Relaxed crystal structures

TiVCrSb3 (P-6c2), relaxed in r2SCAN:
{"group": "P-6c2", "cell": {"a": 7.124, "c": 5.914}, "sites": [["Ti", "2a", 0, 0, 0], ["V", "2c", "1/3", "2/3", 0], ["Cr", "2e", "2/3", "1/3", 0], ["Sb", "6k", 0.3367, 0.0015, 0.25]]}
